Relaxed structures: Rh(111) on MgO(001) (rock salt structure)

The metal film is strained to fit the substrate, and the learned potential PET-MAD placed it. DFT then relaxed the substrate's upper half and the film's two nearest planes, with the rest of the film rigid.

The substrate's slab alone (40 Mg and 40 O atoms), relaxed in r2SCAN+rVV10:
80
Lattice="2.9665 8.8994 0 -8.8994 2.9665 0 0 0 26.6779" pbc="T T F"
Mg 0 0 5.54
O -4.45 1.483 5.5
O -1.483 1.483 5.5
Mg -5.933 2.966 5.54
Mg -2.966 2.966 5.54
Mg 0 2.966 5.54
O -7.416 4.45 5.5
O -4.45 4.45 5.5
O -1.483 4.45 5.5
O 1.483 4.45 5.5
Mg -5.933 5.933 5.54
Mg -2.966 5.933 5.54
Mg 0 5.933 5.54
O -4.45 7.416 5.5
O -1.483 7.416 5.5
O 1.483 7.416 5.5
Mg -5.933 8.899 5.54
Mg -2.967 8.899 5.54
Mg 0 8.899 5.54
O -4.45 10.383 5.5
O 0 0 7.622
Mg -4.45 1.483 7.622
Mg -1.483 1.483 7.622
O -5.933 2.967 7.622
O -2.966 2.966 7.622
O 0 2.966 7.622
Mg -7.416 4.45 7.622
Mg -4.45 4.45 7.622
Mg -1.483 4.45 7.622
Mg 1.483 4.45 7.622
O -5.933 5.933 7.622
O -2.966 5.933 7.622
O 0 5.933 7.622
Mg -4.45 7.416 7.622
Mg -1.483 7.416 7.622
Mg 1.483 7.416 7.622
O -5.933 8.899 7.622
O -2.966 8.899 7.622
O 0 8.899 7.622
Mg -4.45 10.383 7.622
Mg 0 0 9.72
O -4.45 1.483 9.72
O -1.483 1.483 9.72
Mg -5.933 2.967 9.72
Mg -2.966 2.966 9.72
Mg 0 2.966 9.72
O -7.416 4.45 9.72
O -4.45 4.45 9.72
O -1.483 4.45 9.72
O 1.483 4.45 9.72
Mg -5.933 5.933 9.72
Mg -2.966 5.933 9.72
Mg 0 5.933 9.72
O -4.45 7.416 9.72
O -1.483 7.416 9.72
O 1.483 7.416 9.72
Mg -5.933 8.899 9.72
Mg -2.966 8.899 9.72
Mg 0 8.899 9.72
O -4.45 10.383 9.72
O 0 0 11.841
Mg -4.45 1.483 11.801
Mg -1.483 1.483 11.801
O -5.933 2.967 11.841
O -2.967 2.966 11.841
O 0 2.966 11.841
Mg -7.416 4.45 11.801
Mg -4.45 4.45 11.801
Mg -1.483 4.45 11.801
Mg 1.483 4.45 11.801
O -5.933 5.933 11.841
O -2.967 5.933 11.841
O 0 5.933 11.841
Mg -4.45 7.416 11.801
Mg -1.483 7.416 11.801
Mg 1.483 7.416 11.801
O -5.933 8.899 11.841
O -2.967 8.899 11.841
O 0 8.899 11.841
Mg -4.45 10.383 11.801

The strained film alone (60 Rh atoms), relaxed in r2SCAN+rVV10:
60
Lattice="2.9665 8.8994 0 -8.8994 2.9665 0 0 0 26.6779" pbc="T T F"
Rh 0.163 1.487 14.072
Rh -4.386 1.685 14.072
Rh -2.013 2.872 14.072
Rh -6.561 3.069 14.072
Rh 0.36 4.058 14.072
Rh -4.188 4.256 14.072
Rh -1.815 5.442 14.072
Rh -6.364 5.64 14.072
Rh 0.558 6.629 14.072
Rh -3.99 6.827 14.072
Rh -1.617 8.013 14.072
Rh -6.166 8.211 14.072
Rh 0.756 9.2 14.072
Rh -3.793 9.398 14.072
Rh -5.968 10.782 14.072
Rh -1.345 1.531 16.275
Rh -3.52 2.915 16.275
Rh -8.069 3.113 16.275
Rh -1.147 4.101 16.275
Rh -5.696 4.299 16.275
Rh 1.226 5.288 16.275
Rh -3.322 5.486 16.275
Rh -7.871 5.684 16.275
Rh -0.949 6.672 16.275
Rh -5.498 6.87 16.275
Rh 1.424 7.859 16.275
Rh -3.125 8.057 16.275
Rh -0.751 9.243 16.275
Rh -5.3 9.441 16.275
Rh -2.927 10.628 16.275
Rh -2.851 1.575 18.468
Rh -0.478 2.762 18.468
Rh -5.027 2.96 18.468
Rh -2.654 4.146 18.468
Rh -7.202 4.344 18.468
Rh -0.28 5.333 18.468
Rh -4.829 5.53 18.468
Rh 2.093 6.519 18.468
Rh -2.456 6.717 18.468
Rh -7.004 6.915 18.468
Rh -0.083 7.904 18.468
Rh -4.631 8.101 18.468
Rh 2.291 9.09 18.468
Rh -2.258 9.288 18.468
Rh -4.434 10.672 18.468
Rh 0.181 1.443 20.655
Rh -4.368 1.641 20.655
Rh -1.994 2.828 20.655
Rh -6.543 3.025 20.655
Rh 0.379 4.014 20.655
Rh -4.17 4.212 20.655
Rh -1.797 5.399 20.655
Rh -6.345 5.596 20.655
Rh 0.576 6.585 20.655
Rh -3.972 6.783 20.655
Rh -1.599 7.97 20.655
Rh -6.147 8.167 20.655
Rh 0.774 9.156 20.655
Rh -3.774 9.354 20.655
Rh -5.95 10.738 20.655
